Relaxed crystal structures

La12Ni6Te (Im-3), relaxed in r2SCAN:
{"group": "Im-3", "cell": {"a": 10.282}, "sites": [["La", "24g", 0, 0.1839, 0.3154], ["Ni", "12e", 0.1241, 0, 0.5], ["Te", "2a", 0, 0, 0]]}

La12Ni6Ga (Im-3), relaxed in r2SCAN:
{"group": "Im-3", "cell": {"a": 10.156}, "sites": [["La", "24g", 0, 0.1807, 0.3092], ["Ni", "12e", 0.1265, 0, 0.5], ["Ga", "2a", 0, 0, 0]]}

La12Ni6Zn (Im-3), relaxed in r2SCAN:
{"group": "Im-3", "cell": {"a": 10.156}, "sites": [["La", "24g", 0, 0.1821, 0.3095], ["Ni", "12e", 0.1266, 0, 0.5], ["Zn", "2a", 0, 0, 0]]}

Pr12Ni6Tl (Im-3), relaxed in r2SCAN:
{"group": "Im-3", "cell": {"a": 10.127}, "sites": [["Pr", "24g", 0, 0.1864, 0.3075], ["Ni", "12e", 0.1194, 0, 0.5], ["Tl", "2a", 0, 0, 0]]}

La12Ni6Pb (Im-3), relaxed in r2SCAN:
{"group": "Im-3", "cell": {"a": 10.256}, "sites": [["La", "24g", 0, 0.1819, 0.3131], ["Ni", "12e", 0.1247, 0, 0.5], ["Pb", "2a", 0, 0, 0]]}

Y12Ni6Pb (Im-3), relaxed in PBEsol:
{"group": "Im-3", "cell": {"a": 9.618}, "sites": [["Y", "24g", 0, 0.1881, 0.3047], ["Ni", "12e", 0.1228, 0, 0.5], ["Pb", "2a", 0, 0, 0]]}
